Relaxed structures: amorphous Ga25Ge25Se50

A learned potential made each cell by melting and quenching, and DFT then relaxed it at 0 K.

A cell of the glass, with its volume free (24 Ga, 24 Ge and 48 Se atoms), relaxed in r2SCAN+rVV10:
96
Lattice="13.4372 0 0 0 13.4372 0 0 0 13.4372" pbc="T T T"
Se 12.036 13.019 0.041
Ga 2.43 1.141 0.197
Se 9.094 8.134 0.241
Ge 6.711 8.475 0.185
Ge 2.079 5.195 0.278
Ga 2.543 8.457 0.446
Ga 11.511 4.13 0.576
Ge 10.298 11.414 0.648
Se 6.555 10.87 0.702
Se 12.09 9.779 0.832
Ge 1.893 12.397 1.363
Ga 9.279 0.814 1.513
Ga 7.601 4.348 1.503
Ge 12.674 6.019 1.78
Se 11.335 2.205 2.14
Ge 5.189 4.873 2.08
Se 7.204 1.909 2.161
Ge 5.644 7.356 2.196
Ge 12.989 11.87 2.183
Se 3.306 2.135 2.399
Se 3.637 8.773 2.619
Ge 1.398 5.14 2.724
Ga 11.764 8.134 2.662
Se 9.503 12.217 2.734
Se 9.27 5.427 3.012
Ge 3.774 13.148 3.005
Ge 1.196 2.751 3.574
Se 0.373 9.058 3.789
Ga 2.052 7.258 3.885
Ga 10.639 3.638 3.991
Se 6.864 8.135 4.225
Se 10.251 8.755 4.393
Ga 7.125 2.309 4.515
Se 5.83 4.456 4.557
Se 1.72 13.14 4.621
Ga 7.733 5.919 4.787
Se 12.162 5.124 5.085
Se 4.805 10.945 5.214
Se 9.404 2.104 5.401
Ge 2.268 10.839 5.388
Ga 12.191 9.212 5.633
Se 8.168 11.365 5.698
Se 2.293 3.285 5.835
Ga 5.139 8.631 5.898
Se 5.701 1.152 6.108
Se 3.106 7.266 6.148
Se 12.634 1.503 6.442
Se 12.117 11.514 6.485
Ga 0.001 3.783 6.584
Ge 1.814 0.982 6.86
Se 8.946 5.823 6.9
Ge 6.254 12.185 6.86
Ga 8.737 3.366 7.42
Se 12.999 7.778 7.4
Ga 9.814 11.308 7.414
Ga 1.86 8.553 7.935
Se 2.273 10.999 7.943
Se 5.418 4.415 7.959
Se 5.991 8.41 8.103
Ge 6.672 2.236 8.315
Ga 7.009 6.253 8.282
Ga 11.467 1.155 8.52
Se 9.527 9.122 8.453
Ga 13.427 11.525 8.574
Se 0.522 4.84 8.717
Se 9.514 13.242 8.776
Ga 11.612 8.522 9.302
Se 10.296 3.112 9.392
Ge 6.056 12.857 9.373
Se 3.874 0.746 9.492
Ge 2.218 3.023 9.569
Se 13.197 0.138 9.926
Ge 4.029 4.707 9.964
Ge 7.482 10.394 10.121
Ga 12.124 4.475 10.193
Se 1.981 7.962 10.203
Se 4.864 10.882 10.405
Ga 4.162 7.123 10.52
Se 12.859 10.184 10.515
Se 7.364 6.059 10.706
Se 11.473 6.69 10.977
Ge 5.7 1.503 11.063
Ge 6.285 8.321 11.114
Ge 11.298 12.235 11.071
Se 4.912 3.646 11.98
Se 12.754 3.14 12.119
Ga 9.316 6.4 12.059
Ge 1.982 3.182 12.153
Ge 8.387 11.564 12.425
Se 8.607 0.537 12.606
Ga 4.683 11.58 12.679
Se 9.234 4.142 13.014
Se 2.389 10.724 12.965
Se 3.959 6.637 13.055
Se 4.825 0.431 13.268
Se 0.528 7.121 13.313

A cell of the glass, with its volume free (24 Ga, 24 Ge and 48 Se atoms), relaxed in r2SCAN+rVV10:
96
Lattice="13.4347 0 0 0 13.4347 0 0 0 13.4347" pbc="T T T"
Ga 1.203 5.405 0.127
Se 13.281 13.367 0.095
Se 9.227 9.205 0.54
Se 1.529 3.073 0.564
Ge 12.542 6.335 0.839
Ga 4.761 6.072 0.852
Ge 2.325 12.266 0.891
Se 9.979 13.105 0.885
Ga 12.733 2.12 0.952
Ge 8.358 5.346 1.354
Ge 12.938 8.688 1.456
Se 6.285 0.67 1.784
Se 4.512 10.57 1.78
Ge 8.644 11.211 1.752
Se 2.602 6.384 1.98
Ga 8.617 1.061 2.363
Se 6.115 4.929 2.528
Ge 10.709 8.773 2.481
Ga 6.338 11.78 2.619
Se 3.105 0.427 2.702
Ge 3.091 3.022 2.652
Se 9.163 3.34 2.676
Ge 11.604 2.995 2.998
Se 11.955 5.433 3.019
Ga 1.409 8.4 2.95
Ge 9.58 6.724 3.263
Se 7.253 8.34 3.51
Se 12.681 13.151 3.611
Se 10.05 10.776 3.738
Se 2.206 10.299 4.154
Ga 1.308 0.578 4.257
Se 1.134 3.08 4.357
Ga 6.222 6.394 4.48
Se 9.129 0.463 4.665
Se 13.367 7.755 4.911
Ga 11.585 1.453 4.968
Se 6.336 11.695 5.04
Se 4.977 2.273 5.081
Se 3.967 6.6 5.226
Ga 8.126 9.893 5.195
Ge 4.276 9.269 5.31
Ga 6.826 0.727 5.641
Se 7.764 5.068 5.746
Ge 9.656 6.594 5.724
Ga 0.827 9.527 6.319
Se 2.408 13.066 6.271
Se 12.483 11.237 6.601
Se 11.207 5.043 6.739
Ge 1.381 2.921 6.823
Ga 13.153 6.389 6.93
Ge 3.616 1.702 7.027
Ge 9.255 8.653 7.018
Ge 12.597 1.698 7.254
Se 2.991 9.665 7.418
Ga 3.994 6.216 7.683
Ga 0.351 13.022 7.699
Se 1.587 5.099 7.812
Ge 7.011 0.889 8.04
Ga 11.323 9.528 7.989
Se 8.765 2.628 8.065
Ge 7.769 4.967 8.48
Se 13.334 8.269 8.454
Se 8.238 12.319 8.511
Se 5.351 4.296 8.611
Se 6.198 9.005 8.673
Se 4.479 12.301 9.018
Ga 11.023 2.277 9.083
Ge 4.865 1.449 9.301
Ge 8.446 7.883 9.284
Ge 3.858 8.092 9.41
Ga 6.503 11.211 9.664
Se 0.785 11.99 9.93
Se 10.025 9.896 10.162
Se 10.913 0.087 10.352
Se 0.785 2.462 10.528
Ge 12.64 6.14 10.54
Ge 12.14 3.669 10.748
Ge 5.486 5.949 10.871
Ga 3.054 11.962 10.898
Ga 13.229 0.413 11.19
Se 7.86 5.135 11.202
Se 1.508 6.265 11.402
Se 7.365 1.441 11.497
Se 2.938 9.855 11.955
Ga 11.004 8.984 12.137
Ga 9.686 0.995 12.203
Se 6.873 11.192 12.152
Se 3.589 0.276 12.548
Se 10.915 6.54 12.468
Se 4.559 4.269 12.574
Se 10.911 3.029 12.832
Ga 5.997 13.374 12.834
Ge 7.057 3.621 12.944
Se 13.048 9.862 12.851
Ga 5.039 9.786 13.028
Se 6.103 7.653 13.134

A cell of the glass, with its volume free (24 Ga, 24 Ge and 48 Se atoms), relaxed in r2SCAN+rVV10:
96
Lattice="13.5072 0 0 0 13.5072 0 0 0 13.5072" pbc="T T T"
Se 0.72 1.681 0.106
Se 4.5 2.508 0.11
Ge 7.441 8.107 0.07
Ge 10.016 2.592 0.411
Ga 6.021 4.469 0.357
Se 2.299 9.473 0.377
Ga 2.329 3.576 0.633
Ga 10.749 6.328 0.573
Se 12.152 8.279 0.759
Se 5.538 12.072 1.173
Se 9.367 12.63 1.367
Ge 1.098 7.432 1.811
Ga 4.979 0.854 1.959
Ga 3.832 10.459 1.975
Se 13.451 11.794 2.124
Ga 0.712 0.625 2.272
Ge 8.179 8.964 2.283
Ge 10.677 9.094 2.539
Se 9.686 5.453 2.626
Ge 5.976 5.301 2.654
Ga 7.508 11.431 2.687
Ge 3.631 6.28 2.808
Ga 11.009 11.514 2.772
Se 7.102 1.357 2.945
Se 2.461 3.798 3.032
Se 4.995 8.664 3.066
Se 2.947 0.689 3.414
Se 13.063 5.845 3.544
Ge 7.735 6.82 3.459
Se 12.629 1.649 3.621
Ge 3.051 11.824 3.848
Ga 11.065 7.142 3.898
Ge 6.823 3.442 4.038
Se 0.348 8.933 4.186
Ge 0.717 11.291 4.462
Ge 0.376 3.489 4.606
Se 10.383 12.414 4.927
Ge 7.444 12.109 5.146
Ge 3.194 6.308 5.242
Ga 5.374 9.505 5.298
Ga 0.846 6.808 5.368
Se 4.674 11.817 5.575
Ge 8.557 4.065 5.768
Se 5.34 2.742 5.852
Se 11.073 3.596 5.914
Se 7.634 9.681 5.906
Ge 7.832 6.616 6.063
Ge 12.463 12.056 6.067
Se 10.235 7.392 6.161
Ge 3.635 4.234 6.481
Se 1.971 2.57 6.84
Se 3.884 8.105 6.764
Se 8.382 2.041 7.153
Ga 11.241 5.557 7.319
Se 12.92 0.4 7.445
Ga 9.787 10.491 7.408
Se 0.026 6.349 7.621
Se 12.49 10.279 7.714
Se 2.418 11.893 8.208
Ge 10.699 2.481 8.321
Ga 1.1 4.252 8.351
Se 5.529 0.571 8.493
Ge 6.697 2.822 8.779
Se 3.514 4.836 8.908
Ga 0.155 12.092 8.894
Ga 4.147 7.163 9.037
Se 5.777 10.583 9.007
Se 9.39 12.655 9.023
Se 9.313 8.549 9.148
Se 9.939 4.887 9.258
Ga 7.085 12.605 9.6
Se 13.258 3.3 10.002
Ga 3.44 10.719 9.957
Ga 7.262 9.068 10.163
Se 6.259 6.809 10.252
Se 2.606 8.432 10.38
Se 2.66 1.943 10.545
Ga 4.489 0.485 10.724
Ga 11.862 5.088 10.81
Se 12.61 7.339 10.839
Ge 7.986 2.004 10.951
Ge 10.674 8.756 11.239
Se 13.077 12.272 11.239
Ga 10.371 12.555 11.318
Se 10.337 1.55 11.558
Ga 1.478 0.264 11.721
Se 6.759 0.077 11.87
Se 3.404 12.138 11.95
Se 9.2 6.946 12.328
Se 7.428 10.195 12.322
Se 8.054 3.726 12.696
Ge 5.563 6.666 12.672
Ga 3.289 7.577 12.695
Se 1.684 5.681 13.044
Ge 9.894 10.753 13.043
Se 11.777 4.35 13.192

A cell of the glass, with its volume free (24 Ga, 24 Ge and 48 Se atoms), relaxed in r2SCAN+rVV10:
96
Lattice="13.5265 0 0 0 13.5265 0 0 0 13.5265" pbc="T T T"
Se 0.129 1.667 0.019
Ge 8.454 5.797 0.19
Se 11.13 8.745 0.287
Se 0.242 11.21 0.294
Se 4.26 2.167 0.424
Ga 11.291 11.175 0.374
Se 3.394 9.191 0.527
Se 11.686 5.41 0.629
Se 6.03 6.137 0.729
Se 2.341 5.131 0.791
Ga 3.323 13.381 0.881
Ge 8.812 8.202 0.982
Ge 10.543 3.341 1.37
Se 8.591 0.26 1.528
Ga 0.243 5.731 1.867
Se 5.305 12.331 1.945
Ge 1.094 12.795 2.124
Ge 10.546 12.562 2.246
Se 8.625 4.378 2.323
Se 0.695 7.949 2.48
Ga 4.148 10.237 2.469
Ge 2.646 3.471 2.861
Ge 12.113 2.439 3.162
Ge 6.345 7.199 3.34
Ge 8.586 8.59 3.427
Se 10.703 7.027 3.478
Se 1.958 10.923 3.536
Ge 12.579 13.501 3.593
Se 0.251 4.152 3.713
Ga 9.551 10.857 3.745
Se 5.663 1.728 4.14
Se 3.801 5.225 4.126
Se 5.723 9.532 4.075
Ga 12.749 8.034 4.322
Ga 5.937 12.911 4.275
Se 11.99 10.352 4.546
Se 1.803 0.967 5.073
Ge 11.003 3.475 5.138
Se 8.963 2.141 5.216
Ge 7.414 5.635 5.268
Ge 9.902 5.686 5.279
Se 8.041 11.933 5.47
Ga 2.347 12.227 5.538
Se 0.539 6.899 6.084
Se 4.694 11.925 6.2
Ge 4.196 4.471 6.337
Ge 5.463 2.315 6.426
Ga 9.365 0.135 6.51
Ge 7.563 3.573 6.714
Ga 12.362 11.089 6.755
Se 11.754 13.425 6.915
Se 7.176 7.377 7.028
Se 12.153 3.352 7.199
Se 10.771 6.998 7.211
Ge 0.858 1.604 7.252
Se 3.916 8.481 7.328
Se 2.096 3.912 7.447
Se 1.164 11.04 7.383
Ga 1.561 8.56 7.581
Ge 5.069 0.248 7.786
Ga 4.986 6.331 7.896
Ge 12.81 5.721 8.037
Ga 8.802 6.419 8.541
Se 11.035 10.258 8.608
Se 2.895 0.297 8.806
Se 8.592 4.036 8.787
Se 8.915 0.501 8.91
Se 7.011 10.442 9.183
Ga 3.063 2.631 9.297
Ga 10.922 12.618 9.29
Ga 6.801 12.824 9.357
Ga 4.023 9.892 9.686
Se 0.822 8.109 9.795
Se 5.251 3.185 9.948
Ge 5.97 5.895 10.162
Se 13.131 13.517 10.242
Ge 12.794 9.86 10.516
Se 9.016 7.536 10.81
Se 1.533 3.631 10.859
Se 11.143 3.628 10.928
Se 4.435 7.589 11.028
Ga 8.228 9.872 11.122
Ga 13.07 2.235 11.213
Ge 11.43 7.868 11.447
Se 10.034 11.687 11.696
Ge 12.637 5.545 11.84
Se 6.492 13.216 11.773
Ga 5.79 2 11.994
Se 3.101 12.776 12.079
Ga 0.796 13.015 12.332
Se 7.643 3.464 12.381
Ga 8.774 0.032 12.678
Ge 9.729 2.354 12.669
Ga 2.14 3.056 13.143
Ga 5.331 8.165 13.188
Se 7.267 9.798 13.351

A cell of the glass, with its volume free (24 Ga, 24 Ge and 48 Se atoms), relaxed in r2SCAN+rVV10:
96
Lattice="13.5537 0 0 0 13.5537 0 0 0 13.5537" pbc="T T T"
Ge 10.769 5.728 0.023
Se 8.206 8.639 0.177
Ge 5.312 13.361 0.204
Se 0.429 3.136 0.41
Ga 12.712 1.053 0.595
Ga 4.291 6.409 0.735
Se 10.967 11.336 1.04
Se 7.653 13.058 1.127
Se 4.734 1.87 1.332
Ga 8.651 10.772 1.264
Ge 10.053 3.813 1.424
Ge 10.22 7.736 1.365
Ge 4.581 11.355 1.455
Se 7.755 3.563 1.715
Se 2.163 11.254 1.758
Ge 12.278 9.285 1.865
Ge 1.973 0.283 1.956
Se 3.197 5.076 2.467
Ga 0.86 4.357 2.568
Se 5.66 7.442 2.581
Se 12.989 13.516 2.689
Se 12.56 5.766 3.068
Ga 5.65 9.82 3.069
Se 9.17 6.738 3.256
Ge 11.366 3.687 3.528
Se 7.954 10.466 3.604
Ge 4.906 12.8 3.643
Ga 7.904 2.965 4.002
Ga 3.799 6.922 4.049
Se 2.793 0.171 4.236
Ga 12.849 1.836 4.241
Se 11.357 9.99 4.321
Se 1.801 8.145 4.431
Se 1.349 3.094 4.61
Ga 9.463 8.608 4.636
Se 8.384 0.631 4.688
Se 5.631 3.249 4.803
Se 4.817 10.728 5.2
Se 9.719 4.008 5.324
Ge 5.935 0.768 5.498
Ga 2.478 10.064 5.713
Ge 13.203 4.388 6.04
Se 0.696 11.7 6.012
Se 5.249 6.88 6.088
Se 12.085 0.726 6.189
Ga 9.935 1.687 6.254
Ga 12.363 10.295 6.485
Ga 5.69 4.527 6.892
Se 9.113 7.712 6.939
Ga 1.083 6.283 7.041
Se 10.302 11.451 7.465
Se 2.02 1.133 7.59
Ge 3.372 7.226 7.672
Se 13.146 8.382 7.749
Se 3.61 4.148 7.941
Se 3.302 9.635 8.004
Ge 0.523 3.063 8.079
Se 5.844 0.734 8.337
Se 7.526 4.576 8.39
Ga 11.098 7.329 8.43
Ga 8.941 9.68 8.43
Ga 1.566 12.35 8.57
Se 9.672 1.638 8.67
Ga 3.845 1.993 8.876
Se 11.848 5.123 8.938
Se 6.69 10.194 8.905
Ga 7.412 2.343 9.151
Ge 0.879 5.203 9.337
Ga 10.475 12.958 9.499
Se 4.388 6.747 9.848
Ge 1.499 9.807 9.805
Ge 12.931 13.274 9.795
Se 13.182 2.087 10.16
Se 10.282 8.73 10.271
Ge 6.073 8.595 10.591
Ge 11.078 3.581 10.888
Ge 2.244 7.539 11.012
Se 8.871 12.229 11.168
Ge 5.483 13.488 11.173
Se 3.51 1.624 11.297
Ga 8.299 7.646 11.325
Se 3.189 11.202 11.374
Se 7.108 2.007 11.669
Ge 1.652 5.204 11.72
Se 9.043 5.428 11.899
Ge 11.607 10.935 12.121
Ge 12.805 4.85 12.39
Se 13.41 12.941 12.375
Ge 5.017 9.902 12.587
Ga 8.721 0.427 12.716
Se 5.576 5.24 12.704
Se 13.4 9.193 12.673
Ga 4.951 2.982 12.784
Ga 1.41 10.977 13.018
Se 3.224 8.292 13.234
Se 10.578 1.878 13.355

A cell of the glass, with its volume free (24 Ga, 24 Ge and 48 Se atoms), relaxed in r2SCAN+rVV10:
96
Lattice="13.653 0 0 0 13.653 0 0 0 13.653" pbc="T T T"
Ge 12.879 10.725 0.61
Se 13.348 1.979 0.672
Se 8.912 11.835 0.694
Ga 6.916 1.675 0.787
Ge 0.26 8.452 0.833
Se 9.343 2.043 0.989
Se 5.815 3.863 1.035
Ge 0.517 4.431 0.962
Ge 3.754 7.017 0.998
Ge 1.507 0.328 1.081
Se 4.92 11.736 1.245
Ga 8.081 9.237 1.449
Ge 11.845 5.382 1.54
Ga 3.79 2.68 1.577
Se 8.816 5.996 1.688
Se 2.364 8.815 1.917
Ga 5.926 0.009 2.247
Ga 9.435 13.584 2.229
Se 5.609 8.2 2.278
Se 2.305 4.327 2.509
Ga 9.292 3.84 2.658
Ge 12.684 7.466 2.726
Se 10.8 9.084 2.731
Ga 12.657 1.792 3.022
Ga 12.485 11.122 3.045
Ge 6.935 6.394 3.127
Se 4.237 1.234 3.523
Se 11.399 13.413 3.537
Ga 2.183 13.573 3.51
Se 11.556 3.897 3.634
Ge 5.653 4.289 3.644
Se 7.687 13.241 3.895
Ge 7.66 10.748 4.076
Se 7.795 3.229 4.438
Se 2.509 11.426 4.457
Se 0.756 1.534 4.572
Ge 0.057 8.235 4.912
Ga 10.063 8.496 5.016
Ge 1.663 6.34 5.079
Ge 0.221 10.762 5.066
Se 7.895 7.263 5.276
Se 4.025 7.304 5.464
Se 9.675 10.818 5.646
Ge 0.746 4.044 6.033
Se 3.276 3.59 6.12
Ga 8.375 4.898 6.233
Ge 6.222 10.702 6.184
Se 11.809 7.639 6.362
Se 6.336 1.019 6.532
Ge 0.001 12.817 6.499
Ga 4.465 9.24 6.915
Ga 4.219 5.59 7.111
Ge 10.725 4.682 7.229
Se 11.454 13.069 7.511
Ga 4.968 2.591 7.625
Ge 5.638 12.694 7.58
Ga 8.224 10.489 7.659
Se 6.363 4.685 7.799
Ge 0.768 6.447 7.832
Se 2.276 9.588 7.981
Ge 1.545 12.001 8.347
Se 0.461 3.998 8.513
Se 10.144 2.472 8.662
Se 5.702 8.598 9.037
Se 2.955 5.985 9.13
Se 9.765 6.193 9.077
Ga 3.714 13.152 9.11
Se 7.521 12.324 9.233
Se 10.124 9.6 9.277
Ga 11.46 11.675 9.354
Ga 12.316 2.838 9.745
Se 4.14 1.883 9.786
Ga 3.413 8.255 9.78
Se 0.063 11.08 10.134
Ge 6.826 1.886 10.175
Ga 9.342 4.092 10.328
Se 13.413 7.612 10.349
Se 0.519 1.421 10.381
Ga 6.219 10.624 10.394
Ga 11.439 6.391 10.83
Se 4.102 11.676 11.071
Se 7.29 3.957 11.427
Se 10.889 13.078 11.44
Ga 13.326 13.165 11.357
Se 11.439 4.094 11.692
Ge 9.569 9.435 11.663
Se 2.943 8.553 12.091
Se 7.249 9.398 12.168
Se 6.858 0.498 12.294
Ge 0.922 7.267 12.391
Se 1.453 4.922 12.466
Se 10.346 7.46 12.682
Ge 10.745 11.202 12.971
Ga 4.834 13.052 12.955
Se 3.154 1.332 13.241
Se 0.932 12.149 13.234
